Relaxed structures: Cmcm BaPd(010) on P63/mmc NiSb(10-10)

6 cells of BaPd(010) on 6 of NiSb(10-10), with [102] along [0001]; the film is strained by +1.8% and −3.1% in the plane and +0.9% along its normal. The learned potential PET-MAD placed the film on the substrate, for up to three pairs of terminations. DFT then relaxed up to 6 Å on each side of the interface, with the rest of the substrate held and the rest of the film rigid, and the same atoms of each slab alone.

The interface (24 Ba, 48 Ni, 24 Pd and 48 Sb atoms), relaxed in r2SCAN+rVV10:
144
Lattice="0 10.203 0 -11.7445 -5.1015 0 0 0 38.4" pbc="T T F"
Sb -7.829 1.274 7.473
Sb -3.914 1.274 7.473
Sb 0.001 1.274 7.473
Sb -7.829 6.376 7.473
Sb -3.914 6.376 7.473
Sb 0.001 6.376 7.473
Ni -9.787 -2.583 8.632
Ni -9.788 0.03 8.633
Ni -5.873 0.03 8.633
Ni -1.959 0.03 8.633
Ni -9.787 2.518 8.632
Ni -5.872 2.518 8.632
Ni -1.957 2.518 8.632
Ni -9.788 5.131 8.633
Ni -5.873 5.131 8.633
Ni -1.959 5.131 8.633
Ni -5.872 7.62 8.632
Ni -1.957 7.62 8.632
Sb -7.83 -1.276 9.556
Sb -3.916 -1.276 9.556
Sb -7.83 3.825 9.556
Sb -3.916 3.825 9.556
Sb -0.001 3.825 9.556
Sb -0.001 8.927 9.556
Sb -9.787 -3.826 10.832
Sb -9.787 1.275 10.832
Sb -5.872 1.275 10.832
Sb -1.958 1.275 10.832
Sb -5.872 6.377 10.832
Sb -1.958 6.377 10.832
Ni -7.829 -2.543 11.906
Ni -7.83 -0.008 11.906
Ni -3.915 -0.008 11.906
Ni -7.829 2.559 11.906
Ni -3.914 2.559 11.906
Ni 0 2.559 11.906
Ni -7.83 5.094 11.906
Ni -3.915 5.094 11.906
Ni -0.001 5.094 11.906
Ni -3.914 7.66 11.906
Ni 0 7.66 11.906
Ni -0.001 10.195 11.906
Sb -9.787 -1.275 13.026
Sb -5.872 -1.275 13.026
Sb -9.787 3.826 13.026
Sb -5.872 3.826 13.026
Sb -1.957 3.826 13.026
Sb -1.957 8.928 13.026
Sb -7.83 1.275 14.156
Sb -3.915 1.275 14.156
Sb 0 1.275 14.156
Sb -7.83 6.377 14.156
Sb -3.915 6.377 14.156
Sb 0 6.377 14.156
Ni -9.786 -2.559 15.281
Ni -9.782 -0.004 15.283
Ni -5.885 0 15.284
Ni -1.953 0 15.272
Ni -9.79 2.547 15.277
Ni -5.874 2.55 15.278
Ni -1.963 2.548 15.283
Ni -9.785 5.103 15.282
Ni -5.873 5.099 15.284
Ni -1.961 5.097 15.274
Ni -5.881 7.645 15.277
Ni -1.954 7.646 15.282
Sb -3.92 -1.274 16.347
Sb -11.742 -1.286 16.382
Sb -7.835 -1.294 16.4
Sb -11.741 3.829 16.367
Sb -7.837 3.826 16.39
Sb -3.921 3.817 16.386
Sb -9.792 -3.825 17.615
Sb -9.794 1.255 17.604
Sb -5.893 1.279 17.607
Sb -1.963 1.283 17.599
Sb -5.903 6.359 17.604
Sb -1.967 6.354 17.599
Ni -3.946 7.643 18.542
Ni -7.841 -0.05 18.635
Ni -3.914 -0.006 18.56
Ni -7.858 2.549 18.603
Ni -0.018 2.544 18.611
Ni -11.742 2.577 18.586
Ni -3.941 2.582 18.634
Ni -3.93 5.048 18.62
Ni -7.84 5.097 18.627
Ni -0.012 5.081 18.602
Ni 0.001 10.153 18.608
Ni -7.849 -2.511 18.665
Sb -2.034 8.864 19.716
Sb -5.797 -1.252 19.79
Sb -1.911 3.821 19.834
Sb -9.727 3.853 19.843
Sb -9.907 -1.316 19.875
Sb -5.994 3.789 19.867
Ba -11.739 1.468 21.53
Ba -4.074 6.154 21.488
Ba -7.878 1.017 21.553
Ba -0.114 0.957 21.599
Ba -3.86 1.486 21.595
Ba -7.896 6.684 21.706
Pd -2.316 8.783 22.315
Pd -5.345 -1.23 22.4
Pd -10.669 -1.433 22.505
Pd -9.301 3.959 22.505
Pd -1.859 4.077 22.5
Pd -6.284 3.539 22.554
Pd -10.059 -3.859 24.193
Pd -4.11 3.843 24.156
Pd -8.185 2.29 24.385
Pd -0.366 5.349 24.407
Pd -6.327 -2.25 24.593
Pd -2.625 -0.259 24.607
Ba -11.298 3.416 24.891
Ba -9.145 -0.804 25.02
Ba -5.4 0.937 25.046
Ba -3.311 6.795 25.017
Ba -1.274 2.474 25.13
Ba -7.245 5.087 25.169
Ba -10.193 -3.825 27.716
Ba -6.278 -2.125 27.716
Ba -2.363 -0.424 27.716
Ba -8.236 2.127 27.716
Ba -4.321 3.827 27.716
Ba -0.406 5.528 27.716
Pd -9.207 -0.846 28.564
Pd -5.292 0.855 28.564
Pd -1.377 2.555 28.564
Pd -11.164 3.406 28.564
Pd -7.25 5.106 28.564
Pd -3.335 6.807 28.564
Pd -8.237 -2.97 30.066
Pd -4.322 -1.27 30.066
Pd -0.407 0.431 30.066
Pd -10.194 1.281 30.066
Pd -6.28 2.981 30.066
Pd -2.365 4.682 30.066
Ba -11.171 -1.695 31.053
Ba -7.256 0.006 31.053
Ba -3.342 1.706 31.053
Ba -9.214 4.257 31.053
Ba -5.299 5.958 31.053
Ba -1.384 7.658 31.053

The strained slab of Cmcm BaPd(010) alone (24 Ba and 24 Pd atoms), relaxed in r2SCAN+rVV10:
48
Lattice="0 10.203 0 -11.7445 -5.1015 0 0 0 22.4" pbc="T T F"
Ba -8.339 -3.11 6.574
Ba -4.419 -1.414 6.574
Ba -0.494 0.275 6.574
Ba -10.298 1.133 6.575
Ba -6.382 2.834 6.577
Ba -2.464 4.531 6.57
Pd -7.361 -0.139 7.55
Pd -11.28 -1.835 7.552
Pd -3.443 1.558 7.557
Pd -9.337 4.116 7.56
Pd -5.404 5.812 7.551
Pd -1.49 7.511 7.55
Pd -10.301 -3.956 9.073
Pd -6.377 -2.265 9.061
Pd -2.462 -0.568 9.06
Pd -8.343 1.991 9.063
Pd -4.423 3.689 9.058
Pd -0.51 5.389 9.067
Ba -9.319 -0.99 9.901
Ba -5.404 0.709 9.904
Ba -1.492 2.41 9.9
Ba -11.282 3.259 9.909
Ba -7.364 4.962 9.903
Ba -3.445 6.659 9.904
Ba -10.298 -3.968 12.493
Ba -6.383 -2.267 12.493
Ba -2.468 -0.567 12.493
Ba -8.34 1.984 12.493
Ba -4.425 3.685 12.493
Ba -0.511 5.385 12.493
Pd -9.312 -0.988 13.341
Pd -5.397 0.712 13.341
Pd -1.482 2.413 13.341
Pd -11.269 3.263 13.341
Pd -7.354 4.964 13.341
Pd -3.439 6.664 13.341
Pd -8.341 -3.113 14.842
Pd -4.427 -1.412 14.842
Pd -0.512 0.288 14.842
Pd -10.299 1.139 14.842
Pd -6.384 2.839 14.842
Pd -2.469 4.54 14.842
Ba -11.276 -1.837 15.83
Ba -7.361 -0.137 15.83
Ba -3.446 1.564 15.83
Ba -9.319 4.115 15.83
Ba -5.404 5.815 15.83
Ba -1.489 7.516 15.83
